Relaxed structures: amorphous SiO2/HfO2 with an oxide layer of 75% W and 25% Th

Each slab has the added oxide between SiO2 below and HfO2 above. Learned potentials melted, quenched and relaxed it. DFT then relaxed only its middle, for up to 12 steps.

A slab (Hf24O118Si24Th2W6), relaxed in r2SCAN:
174
Lattice="10.5 0 0 0 10.5 0 0 0 31" pbc="T T F"
O 9.397 2.346 5.462
O 0.727 4.237 5.495
O 8.346 4.826 5.469
O 1.41 1.772 5.931
Si 9.644 3.925 5.864
O 10.32 10.194 5.952
O 3.377 3.662 6.139
O 6.551 6.678 6.075
Si 10.37 1.303 6.248
Si 1.814 3.294 6.342
O 2.364 9.515 6.456
Si 7.235 5.285 6.585
O 6.019 4.172 6.73
O 4.699 8.564 6.681
Si 0.819 9.331 6.907
O 4.219 6.012 7
Si 4.443 4.417 7.123
Si 5.361 7.169 7.067
O 0.429 7.787 7.236
O 9.6 4.135 7.45
Si 3.451 9.07 7.585
O 9.992 1.498 7.829
O 1.483 3.366 7.94
O 7.773 5.666 8.095
O 2.749 7.837 8.422
O 0.869 9.965 8.407
O 4.112 3.984 8.648
Si 0.24 4.218 8.569
Si 1.226 7.245 8.584
O 5.928 7.349 8.595
O 4.053 10.207 8.588
O 0.948 5.666 8.68
Si 10.428 0.563 9.082
Si 7.157 6.548 9.302
O 9.024 0.081 9.744
O 6.364 0.524 9.771
Si 4.764 0.295 9.894
O 10.288 3.654 10.023
O 8.29 7.508 9.968
O 0.733 7.869 9.977
O 4.116 1.742 10.127
Si 3.765 3.302 10.064
O 0.807 1.267 10.233
O 2.247 3.488 10.55
O 6.609 5.644 10.524
Si 7.71 0.335 10.671
Si 0.858 2.747 10.905
O 4.386 9.734 11.066
O 4.586 4.081 11.207
Si 0.753 8.105 11.54
Si 8.304 8.115 11.498
O 7.41 9.449 11.459
O 7.98 1.635 11.611
O 9.79 8.605 11.971
O 1.991 9.027 12.044
Si 6.994 5.514 12.102
O 0.767 6.551 12.167
O 7.943 4.217 12.285
Si 3.495 9.612 12.391
O 0.701 2.637 12.491
O 7.742 6.927 12.469
Si 4.331 4.477 12.738
Si 7.886 2.689 12.854
O 3.086 5.519 13.009
O 3.544 0.571 13.073
O 5.685 5.317 13.072
O 3.815 3.188 13.548
O 4.205 8.583 13.462
O 6.482 2.468 13.633
W 1.468 6.029 13.765
O 7.995 10.241 13.832
O 9.001 2.533 14.011
Si 3.598 1.726 14.214
O 2.084 7.52 14.436
Hf 0.422 2.522 14.496
O 1.152 4.437 14.588
O 10.282 6.563 14.786
O 2.173 1.568 14.942
O 10.319 0.444 15.115
O 4.781 1.61 15.313
Si 6.229 2.384 15.251
W 3.933 8.321 15.31
W 8.511 0.03 15.421
O 7.274 1.298 15.918
O 6.392 3.77 16.011
O 5.531 8.606 15.989
O 2.937 9.605 15.976
O 3.598 6.787 16.138
O 8.18 8.951 16.19
W 10.345 7.084 16.526
O 0.369 8.774 16.555
O 0.507 2.269 16.747
Hf 1.32 0.221 16.754
O 3.333 3.96 17.071
O 1.162 6.191 17.248
O 8.709 6.657 17.193
O 9.037 3.786 17.384
O 5.681 6.282 17.419
O 9.228 0.633 17.5
Hf 6.924 7.902 17.54
O 3.039 1.204 17.64
Hf 3.562 5.893 18.023
O 5.635 2.314 18.098
W 9.653 2.251 18.12
Th 6.931 4.504 18.105
W 3.917 2.67 18.187
O 6.563 9.502 18.573
O 1.257 10.21 18.604
O 4.7 4.507 19.106
O 8.101 2.402 19.308
O 7.321 6.818 19.281
O 0.423 2.081 19.435
O 2.21 5.1 19.434
O 3.741 7.27 19.437
O 0.088 7.449 19.832
O 3.357 2.429 19.945
Hf 2.385 0.394 20.102
O 4.145 10.045 20.361
Hf 6.565 10.066 20.425
O 9.788 4.314 20.619
Hf 0.732 5.715 20.552
O 6.844 4.605 20.794
O 8.513 9.563 20.865
Hf 7.503 2.779 21.219
Hf 7.082 6.68 21.167
Hf 3.697 8.177 21.174
O 5.885 8.435 21.202
O 1.758 9.255 21.164
Th 3.744 4.491 21.261
Hf 10.197 8.609 21.31
O 6.108 1.407 21.359
Hf 0.309 2.751 21.39
O 1.765 1.374 21.778
O 9.082 1.739 21.85
O 1.669 4.179 21.791
O 5.124 6.295 21.848
O 2.186 6.66 21.769
O 9.028 6.87 21.844
O 0.201 2.774 23.442
O 3.707 2.77 23.439
O 7.207 2.772 23.44
O 0.199 8.025 23.454
O 3.706 8.022 23.451
O 7.207 8.024 23.453
O 0.207 0.246 23.64
O 3.708 0.243 23.637
O 7.209 0.244 23.64
O 0.209 5.499 23.647
O 3.709 5.497 23.643
O 7.21 5.497 23.645
Hf 1.958 1.359 23.923
Hf 5.46 1.358 23.923
Hf 8.957 1.362 23.925
Hf 1.958 6.612 23.937
Hf 5.46 6.61 23.936
Hf 8.958 6.615 23.94
Hf 0.208 4.023 25.029
Hf 3.709 4.021 25.026
Hf 7.209 4.021 25.028
Hf 0.207 9.278 25.035
Hf 3.708 9.277 25.032
Hf 7.208 9.276 25.034
O 1.957 2.729 25.393
O 5.458 2.728 25.395
O 8.957 2.729 25.4
O 1.955 7.982 25.407
O 5.457 7.981 25.408
O 8.955 7.982 25.415
O 1.962 5.169 25.46
O 5.459 5.168 25.458
O 8.96 5.17 25.461
O 1.959 10.424 25.454
O 5.457 10.424 25.455
O 8.958 10.426 25.457

A slab (Hf24O118Si24Th2W6), relaxed in r2SCAN:
174
Lattice="10.5 0 0 0 10.5 0 0 0 31" pbc="T T F"
O 6.332 1.3 5.439
O 9.19 0.723 5.46
O 3.861 0.31 5.602
O 1.359 10.039 5.686
O 3.289 8.157 5.866
O 3.444 5.372 6.019
Si 7.74 1.018 6.213
Si 2.856 9.693 6.248
Si 10.483 0.13 6.331
Si 4.929 1.329 6.293
O 4.402 2.863 6.373
Si 3.821 6.833 6.645
O 5.456 6.79 6.662
O 7.414 4.981 6.932
O 1.947 3.514 7.018
Si 3.469 4.04 6.968
O 8.003 7.577 7.028
O 7.447 10.14 6.995
O 0.426 1.409 7.201
O 7.867 2.301 7.2
O 9.841 3.925 7.166
O 9.927 9.384 7.204
Si 6.879 6.454 7.357
Si 0.567 2.962 7.592
Si 8.284 3.799 7.628
Si 8.409 9.022 7.633
O 5.157 0.792 7.826
O 3.045 9.826 7.879
O 3.082 6.84 8.123
O 3.98 4.497 8.473
O 5.314 8.679 8.646
Si 4.472 10.071 8.652
O 6.716 6.516 8.976
O 0.556 2.949 9.21
O 8.104 3.951 9.22
O 8.279 9.181 9.225
Si 3.476 5.811 9.314
Si 5.768 7.554 9.773
O 2.232 5.31 10.207
O 4.296 10.398 10.204
O 1.966 1.011 10.323
O 4.486 6.682 10.264
Si 0.804 2.108 10.538
Si 7.449 4.085 10.694
Si 7.794 9.377 10.758
O 5.88 4.3 10.878
O 6.657 8.209 10.975
O 7.062 0.275 11.134
Si 3.349 0.798 11.125
O 10.068 1.221 11.068
O 3.914 2.201 11.539
O 7.81 2.742 11.527
O 1.179 3.232 11.642
Si 1.831 4.707 11.649
O 8.225 5.263 11.564
O 9.154 9.363 11.704
O 0.539 5.675 12.103
Si 9.727 0.274 12.329
Si 7.27 1.428 12.294
O 2.997 10.32 12.444
O 2.97 4.86 12.73
Th 4.905 3.706 12.823
O 1.017 8.24 12.998
Si 7.978 5.599 13.12
O 8.528 0.899 13.2
O 6.059 1.79 13.25
O 8.806 7.079 13.319
O 0.501 0.309 13.368
W 0.145 6.839 13.399
O 6.514 5.376 13.681
W 2.212 0.187 14.062
O 9.015 4.757 14.14
O 2.941 1.723 14.178
O 0.827 6.15 14.912
O 2.98 9.294 15.039
O 4.784 3.886 15.325
O 0.257 8.866 15.551
Si 8.694 4.558 15.715
O 7.619 3.307 15.87
O 1.531 0.744 16.047
O 8.087 8.168 16.114
O 8.871 0.273 16.175
W 5.999 4.422 16.444
O 7.612 5.656 16.358
O 4.828 8.229 16.445
O 10.081 4.65 16.548
Si 3.258 8.494 16.453
O 2.417 7.079 16.593
W 9.469 9.169 16.664
W 0.893 6.035 16.903
O 4.214 0.962 17.015
O 5.313 5.854 17.226
Hf 6.506 7.616 17.258
W 2.545 1.058 17.484
Th 7.338 1.342 17.478
O 10.252 7.186 17.507
O 2.649 9.359 17.702
O 2.358 2.825 17.771
O 5.907 3.277 17.843
O 9.066 2.484 18.046
O 6.553 9.564 18.027
O 1.519 5.264 18.371
O 9.554 9.48 18.508
O 1.676 0.601 19.189
O 6.986 7.253 19.228
Hf 2.574 3.778 19.641
O 7.574 4.673 19.633
O 4.253 4.987 19.614
O 4.17 7.808 19.639
O 7.347 1.954 19.742
O 4.18 2.458 19.681
O 4.293 10.301 19.692
Hf 9.19 3.445 19.762
O 0.669 3.035 19.894
Hf 2.589 9.193 19.881
Hf 5.809 3.732 20.042
O 0.612 8.302 19.956
Hf 5.906 9.071 19.973
Si 9.576 9.086 20.198
O 7.923 9.528 20.315
O 9.648 5.386 20.737
Hf 7.598 6.327 20.948
O 2.227 5.366 21.006
O 9.918 10.483 21.028
Hf 0.921 1.382 21.086
Hf 4.15 6.42 21.098
Hf 4.23 1.158 21.21
Hf 0.684 6.612 21.179
Hf 7.828 0.818 21.309
O 5.927 5.278 21.427
O 9.294 7.856 21.447
O 2.441 0.02 21.47
O 5.974 0.024 21.48
O 9.317 2.42 21.554
O 2.537 2.627 21.587
O 2.507 7.818 21.605
O 5.961 7.759 21.598
O 5.839 2.584 21.693
O 0.687 1.412 23.261
O 4.183 1.413 23.263
O 7.686 1.413 23.262
O 0.687 6.663 23.265
O 4.184 6.662 23.266
O 7.683 6.664 23.266
O 0.684 3.934 23.454
O 4.185 3.935 23.458
O 7.685 3.935 23.456
O 0.684 9.184 23.456
O 4.188 9.187 23.455
O 7.684 9.184 23.459
Hf 2.434 2.817 23.747
Hf 5.934 2.818 23.747
Hf 9.435 2.817 23.746
Hf 2.436 8.067 23.749
Hf 5.933 8.066 23.752
Hf 9.435 8.067 23.75
Hf 0.685 0.151 24.843
Hf 4.186 0.151 24.844
Hf 7.685 0.15 24.845
Hf 0.685 5.4 24.844
Hf 4.184 5.401 24.847
Hf 7.685 5.401 24.845
O 2.433 1.441 25.219
O 5.936 1.435 25.214
O 9.434 1.437 25.215
O 2.434 6.691 25.222
O 5.932 6.686 25.221
O 9.435 6.688 25.219
O 2.432 4.249 25.273
O 5.936 4.245 25.276
O 9.435 4.247 25.274
O 2.436 9.501 25.272
O 5.934 9.495 25.281
O 9.435 9.497 25.277

A slab (Hf24O118Si24Th2W6), relaxed in r2SCAN:
174
Lattice="10.5 0 0 0 10.5 0 0 0 31" pbc="T T F"
O 3.067 4.83 5.48
O 4.667 7.1 5.549
O 5.625 4.54 5.6
O 2.52 8.545 5.676
O 5.421 1.825 5.861
O 1.335 2.779 5.89
O 0.708 10.421 5.933
Si 4.436 5.567 5.994
O 0.04 7.7 6.01
O 4.965 9.688 5.993
O 9.241 5.176 6.121
Si 4.02 8.399 6.285
O 3.071 0.876 6.382
O 7.597 3.036 6.359
Si 1.106 8.886 6.393
Si 1.522 1.25 6.496
Si 5.995 3.208 6.465
Si 2.011 4.146 6.522
Si 4.64 0.647 6.627
Si 10.241 6.297 6.788
O 1.077 5.396 6.976
Si 8.636 4.002 7.09
O 4.352 5.691 7.615
O 9.753 3.099 7.831
O 2.792 3.655 7.876
O 3.855 8.33 7.914
O 1.115 1.322 8.041
O 5.402 3.393 7.989
O 1.316 8.785 8.02
O 5.012 0.699 8.211
O 7.817 4.798 8.246
O 9.558 6.74 8.208
Si 4.153 4.334 8.474
Si 10.461 2.067 8.849
Si 2.661 8.774 8.937
Si 8.626 5.834 9.176
O 9.229 1.22 9.523
O 3.049 10.165 9.641
Si 4.612 0.138 9.661
O 4.018 4.98 9.922
O 5.568 9.354 10.022
O 0.625 2.911 10.1
O 2.765 7.56 10.057
O 9.508 4.931 10.18
O 7.704 6.695 10.161
O 1.551 5.371 10.436
Si 2.98 6.051 10.623
O 4.811 1.333 10.715
Si 0.369 4.361 10.798
Si 8.334 1.337 10.882
O 7.167 2.477 10.946
O 7.585 10.451 11.182
Si 6.367 9.416 11.43
Si 5.723 2.237 11.707
Si 7.494 6.645 11.774
O 4.847 3.558 11.928
O 9.393 1.654 12.081
O 6.238 5.712 12.093
O 3.596 5.956 12.144
O 7.101 8.166 12.128
O 0.252 4.445 12.42
Si 4.875 5.028 12.549
O 5.213 9.768 12.493
O 8.701 6.348 12.775
O 9.822 9.57 12.916
O 1.694 0.407 13.174
O 5.97 1.595 13.17
W 10.349 0.752 13.392
Si 5.536 0.152 13.826
W 9.851 5.141 13.914
O 8.595 3.982 14.047
O 0.148 7.119 14.082
O 0.445 2.329 14.225
O 4.954 4.777 14.185
O 2.403 8.788 14.359
Si 2.542 10.391 14.502
O 4.094 0.328 14.564
O 6.753 9.976 14.601
Th 8.587 8.626 14.691
O 9.499 0.433 14.967
Si 1.339 7.74 15.008
O 6.061 7.125 15.215
O 0.429 4.692 15.296
O 8.694 6.077 15.557
O 2.237 6.554 15.568
W 5.558 5.571 15.732
O 1.739 0.466 15.808
Hf 0.499 2.161 16.194
O 0.52 8.576 16.156
O 6.863 4.827 16.783
O 4.206 5.557 16.83
O 8.251 8.657 16.836
O 1.937 3.156 17.028
O 9.438 3.547 17.016
W 8.748 5.156 17.162
Th 1.867 5.328 17.277
O 10.378 0.902 17.694
O 10.111 6.27 17.663
Hf 1.152 9.789 17.715
O 5.57 7.786 17.76
O 6.39 0.522 18.043
O 5.291 3.054 18.041
O 2.835 7.796 17.953
O 2.866 0.172 18.198
Hf 7.152 9.106 18.303
W 4.239 7.635 19.001
W 6.131 1.995 19.075
O 8.352 5.229 19.083
O 0.638 8.332 19.207
O 7.947 2.525 19.274
O 4.346 5.931 19.523
O 8.402 10.375 19.486
O 0.948 2.679 19.599
O 1.065 5.498 19.569
Hf 2.594 1.463 19.674
O 8.081 7.88 19.725
O 0.955 0.186 19.785
Hf 9.74 1.467 19.8
Hf 9.87 6.786 19.799
O 5.549 8.82 19.871
O 4.683 1.115 19.977
O 3.202 8.464 20.548
O 3.115 3.249 20.621
O 6.085 3.161 20.724
Hf 7.985 4.176 20.938
Hf 1.134 4.184 21.022
Hf 1.222 9.191 21.046
Hf 4.552 4.596 21.143
O 9.619 2.999 21.187
Hf 8.34 9.339 21.189
Hf 4.646 9.974 21.182
O 10.029 8.126 21.435
O 2.758 0.334 21.535
O 9.732 5.502 21.455
O 9.795 0.249 21.587
O 6.411 5.482 21.607
O 6.526 10.494 21.637
O 2.788 5.475 21.695
O 1.107 4.292 23.234
O 4.604 4.29 23.235
O 8.104 4.291 23.233
O 1.106 9.542 23.232
O 4.604 9.54 23.233
O 8.106 9.541 23.23
O 1.107 1.569 23.426
O 4.607 1.568 23.427
O 8.106 1.567 23.426
O 1.107 6.818 23.427
O 4.606 6.816 23.43
O 8.107 6.817 23.426
Hf 2.856 0.455 23.717
Hf 6.356 0.455 23.716
Hf 9.857 0.455 23.715
Hf 2.855 5.704 23.719
Hf 6.356 5.704 23.718
Hf 9.857 5.704 23.717
Hf 1.107 3.04 24.816
Hf 4.606 3.039 24.818
Hf 8.106 3.039 24.817
Hf 1.107 8.291 24.817
Hf 4.607 8.29 24.817
Hf 8.107 8.29 24.814
O 2.857 1.893 25.241
O 6.356 1.894 25.241
O 9.856 1.893 25.24
O 2.853 4.335 25.193
O 6.356 4.336 25.192
O 9.856 4.333 25.19
O 2.856 7.144 25.242
O 6.358 7.145 25.24
O 9.856 7.143 25.242
O 2.854 9.585 25.19
O 6.357 9.585 25.189
O 9.854 9.584 25.187

A slab (Hf24O118Si24Th2W6), relaxed in r2SCAN:
174
Lattice="10.5 0 0 0 10.5 0 0 0 31" pbc="T T F"
O 4.816 9.271 5.495
O 5.303 1.534 5.622
O 2.946 6.941 5.719
O 7.318 10.379 5.707
O 1.127 8.597 5.809
O 5.71 4.229 5.923
Si 5.718 0.02 6.069
O 1.994 0.681 6.139
O 5.503 6.865 6.203
Si 4.252 7.87 6.211
O 0.053 6.23 6.286
O 7.854 5.862 6.421
Si 1.434 7.113 6.404
O 9.991 10.393 6.413
Si 5.011 2.874 6.504
O 3.381 3.003 6.47
O 0.699 2.908 6.579
Si 1.025 9.971 6.638
Si 8.499 0.38 6.719
O 8.59 2.023 6.696
Si 6.28 5.552 6.71
Si 2.096 2.129 6.895
Si 9.253 5.872 7.254
Si 9.8 2.844 7.426
O 5.594 0.103 7.692
O 3.852 8.416 7.678
O 9.397 4.352 7.792
O 5.571 2.79 8.048
O 1.685 7.072 8.024
O 1.512 9.627 8.168
O 8.112 10.235 8.162
O 6.005 5.307 8.311
O 2.183 1.842 8.499
O 9.069 6.907 8.517
Si 2.499 8.381 8.56
O 10.091 1.973 8.763
Si 6.66 10.375 8.874
Si 5.738 3.947 9.187
Si 0.978 1.76 9.608
O 6.199 9.012 9.578
O 6.815 1.005 10.008
O 4.383 3.998 10.063
Si 9.098 7.3 10.105
O 2.917 8.247 10.101
O 6.981 3.745 10.194
O 9.861 8.723 10.277
O 0.94 0.366 10.435
O 1.109 2.923 10.723
O 9.842 6.115 10.916
O 7.666 7.437 10.901
Si 6.483 8.536 11.094
Si 10.305 9.993 11.19
O 9.076 0.524 11.447
O 3.511 5.978 11.437
Si 3.576 7.574 11.422
Si 7.474 0.755 11.48
Si 4.145 4.507 11.592
O 5.124 7.926 11.675
Si 6.99 3.646 11.82
O 6.855 9.844 11.992
Si 1.434 3.345 12.247
O 7.08 2.089 12.3
O 3.022 3.64 12.349
O 5.599 4.347 12.333
O 8.331 4.371 12.316
Si 9.602 5.365 12.331
O 0.481 4.591 12.646
O 2.676 8.147 12.624
O 0.39 9.407 12.591
O 1.153 2.155 13.324
O 9.279 6.442 13.506
W 1.635 8.932 13.955
O 7.266 8.166 14.113
Si 8.142 6.874 14.557
O 1.212 0.014 14.815
O 3.336 5.574 14.83
O 0.893 7.665 14.821
O 3.314 8.986 14.917
O 7.258 5.578 14.985
O 8.353 0.152 15.217
W 1.46 1.895 15.191
O 1.374 3.836 15.383
O 5.688 10.043 15.504
O 3.077 1.758 15.668
O 7.895 2.964 15.694
W 7.278 9.334 15.683
O 8.762 7.635 15.896
W 2.343 5.207 16.189
O 5.918 7.706 16.403
W 4.281 8.411 16.395
W 7.192 4.426 16.498
O 0.333 1.74 16.62
O 3.248 7.043 16.891
O 5.537 4.514 17.152
O 0.81 5.794 17.212
Th 8.723 1.453 17.363
O 8.359 5.446 17.385
O 3.094 4.208 17.45
Hf 9.862 7.17 17.525
O 7.72 9.674 17.492
O 0.559 8.7 17.727
O 4.214 9.564 17.72
O 7.428 3.126 18.087
O 9.713 2.753 19.157
Hf 4.523 4.535 19.22
O 9.071 7.87 19.21
O 9.569 0.133 19.357
O 2.54 0.371 19.449
O 6.253 0.377 19.494
Th 1.076 4.247 19.463
O 6.285 5.629 19.453
O 2.853 5.743 19.452
O 6.041 8.333 19.511
Hf 1.032 9.463 19.507
O 9.613 5.433 19.57
O 2.765 8.388 19.566
Hf 7.858 4.245 19.774
Hf 7.769 9.387 19.754
Hf 4.413 9.558 19.822
O 3.143 3.133 19.943
O 5.785 3.252 20.152
Hf 9.709 1.538 20.923
O 0.724 8.023 20.908
Hf 2.535 1.569 21.027
Hf 6.315 1.597 21.05
Hf 6.1 6.913 21.043
Hf 9.552 6.855 21.037
Hf 2.69 6.958 21.031
O 0.857 2.737 21.148
O 8.058 2.757 21.14
O 7.867 8.071 21.341
O 0.869 0.217 21.422
O 7.957 0.237 21.443
O 4.416 0.543 21.398
O 0.979 5.556 21.443
O 4.444 5.561 21.406
O 4.415 8.173 21.386
O 7.869 5.498 21.499
O 2.666 1.429 23.128
O 6.161 1.425 23.129
O 9.666 1.424 23.134
O 2.668 6.679 23.136
O 6.163 6.675 23.138
O 9.663 6.675 23.138
O 9.666 4.148 23.329
O 2.66 4.152 23.33
O 6.162 4.151 23.33
O 2.662 9.403 23.333
O 6.164 9.398 23.328
O 9.663 9.399 23.325
Hf 0.912 0.015 23.615
Hf 4.415 0.013 23.616
Hf 7.913 0.014 23.615
Hf 0.913 5.263 23.623
Hf 4.412 5.265 23.623
Hf 7.915 5.265 23.62
Hf 2.663 2.676 24.715
Hf 6.161 2.678 24.713
Hf 9.664 2.678 24.716
Hf 2.663 7.929 24.72
Hf 6.164 7.927 24.72
Hf 9.664 7.931 24.717
O 0.921 1.383 25.088
O 4.415 1.383 25.087
O 7.906 1.386 25.085
O 0.911 3.823 25.148
O 4.409 3.823 25.144
O 7.915 3.825 25.14
O 0.919 6.635 25.092
O 4.413 6.632 25.098
O 7.915 6.635 25.093
O 0.909 9.076 25.142
O 4.415 9.072 25.141
O 7.914 9.076 25.141

A slab (Hf24O118Si24Th2W6), relaxed in r2SCAN:
174
Lattice="10.5 0 0 0 10.5 0 0 0 31" pbc="T T F"
O 3.835 1.949 5.498
O 5.42 7.312 5.497
O 4.566 9.791 5.58
O 4.214 4.76 5.745
O 7.179 9.641 5.658
O 2.009 0.063 5.931
O 2.869 7.014 6.036
O 0.617 8.298 5.988
O 9.753 10.49 5.99
Si 3.579 0.453 6.141
O 0.619 5.64 6.124
Si 5.799 8.831 6.063
Si 4.319 6.324 6.24
O 7.817 1.751 6.347
Si 3.627 3.347 6.344
Si 8.202 0.136 6.47
O 2.006 3.444 6.521
Si 0.658 9.84 6.486
O 9.778 3.491 6.632
Si 1.352 7.005 6.584
Si 0.667 4.243 6.954
Si 8.435 2.931 7.332
O 3.978 0.544 7.719
O 4.425 3.103 7.74
O 5.976 8.555 7.656
O 4.625 6.351 7.843
O 7.401 4.099 7.855
O 0.725 9.852 8.095
O 8.092 10.269 8.065
O 1.272 7.04 8.218
Si 4.677 1.736 8.578
O 0.771 4.534 8.553
O 8.822 2.155 8.699
Si 5.634 7.336 8.669
O 6.238 1.427 8.902
Si 7.788 0.97 9.113
O 6.863 6.361 9.119
Si 6.884 4.703 9.333
Si 1.164 5.902 9.322
Si 1.29 10.134 9.601
O 1.402 1.239 9.758
O 2.685 9.36 9.938
O 4.063 2.013 10.004
O 5.51 4.139 9.998
O 4.99 8.045 9.97
O 2.576 5.998 10.084
O 8.075 4.303 10.382
O 0.014 6.249 10.401
O 8.015 0.497 10.617
O 0.277 9.591 10.782
Si 1.411 2.353 10.947
O 10.49 3.134 10.862
Si 3.922 8.86 10.865
Si 4.272 3.432 10.979
O 2.545 3.492 10.97
Si 9.106 3.689 11.445
Si 3.037 6.092 11.621
O 4.58 10.138 11.608
O 4.139 4.988 11.929
Si 10.465 6.237 12.006
O 3.41 7.69 11.958
Si 8.068 0.89 12.178
O 4.907 2.471 12.198
O 8.467 2.467 12.329
Si 10.377 9.345 12.319
O 1.512 1.534 12.362
O 9.514 4.976 12.414
O 1.571 6.069 12.545
O 10.011 7.735 12.495
Si 5.051 0.893 12.581
O 9.19 10.358 12.795
O 6.642 0.633 12.884
O 1.06 9.477 13.476
O 4.116 0.712 13.902
Th 2.076 1.105 14.352
O 0.372 3.285 14.388
O 10.269 6.141 14.487
Th 1.673 7.513 14.644
O 3.105 3.267 15.062
O 8.243 3.954 15.096
O 3.56 6.343 15.111
W 10.062 4.529 15.262
O 2.735 9.436 15.618
O 1.46 5.219 15.934
O 5.355 4.628 16.04
W 3.266 4.747 15.986
O 6.485 2.129 16.431
W 6.892 3.772 16.391
O 8.717 6.057 16.511
O 0.865 1.472 16.609
O 0.322 8.014 16.559
O 5.313 9.354 16.847
O 10.115 3.828 17.016
W 3.656 9.432 17.223
W 9.453 7.314 17.469
O 3.155 0.588 17.849
O 3.264 4.378 17.752
O 3.033 7.842 17.851
O 8.211 8.483 17.923
W 0.06 2.236 17.957
O 7.491 4.163 18.034
O 8.908 1.542 18.123
O 0.812 3.583 19.233
O 9.695 6.713 19.169
O 0.771 1.258 19.388
O 4.201 6.096 19.639
O 4.069 9.483 19.567
O 6.68 9.567 19.72
Hf 7.719 0.836 19.836
O 6.416 2.494 19.773
Hf 2.862 4.489 19.784
O 1.634 6.138 19.775
O 1.536 9.329 19.782
Hf 2.749 0.588 19.872
O 3.389 2.515 19.979
O 7.108 6.1 19.973
Hf 2.919 7.731 19.962
Hf 7.811 4.113 20.106
Hf 8.031 8.005 20.107
O 9.128 9.929 20.303
O 8.926 2.272 20.661
Hf 0.323 2.688 21.111
O 9.495 4.58 21.091
Hf 0.251 6.104 21.226
Hf 5.448 6.079 21.24
Hf 5.093 2.518 21.314
Hf 0.277 9.445 21.298
Hf 5.356 9.546 21.268
O 4.233 4.378 21.395
O 4.13 0.683 21.474
O 9.522 7.734 21.469
O 4.27 7.797 21.511
O 1.306 0.827 21.703
O 6.729 0.774 21.699
O 6.687 4.239 21.737
O 1.525 4.303 21.672
O 6.777 7.91 21.73
O 1.564 7.787 21.753
O 0.33 2.554 23.386
O 5.576 2.57 23.384
O 0.334 6.057 23.387
O 5.579 6.06 23.385
O 0.327 9.563 23.38
O 5.577 9.557 23.377
O 2.854 2.564 23.584
O 8.104 2.563 23.579
O 2.857 6.061 23.58
O 8.109 6.058 23.574
O 2.854 9.562 23.572
O 8.101 9.559 23.584
Hf 1.739 0.811 23.866
Hf 6.992 0.812 23.866
Hf 1.741 4.312 23.872
Hf 6.988 4.312 23.869
Hf 1.742 7.812 23.864
Hf 6.991 7.807 23.866
Hf 4.325 2.563 24.97
Hf 9.575 2.559 24.968
Hf 4.327 6.062 24.97
Hf 9.575 6.058 24.967
Hf 4.325 9.561 24.96
Hf 9.578 9.559 24.965
O 0.368 0.807 25.34
O 5.618 0.813 25.333
O 0.368 4.307 25.342
O 5.619 4.315 25.344
O 0.369 7.814 25.334
O 5.619 7.812 25.337
O 3.178 0.81 25.392
O 8.429 0.812 25.393
O 3.178 4.315 25.401
O 8.427 4.312 25.396
O 3.178 7.815 25.391
O 8.428 7.805 25.393
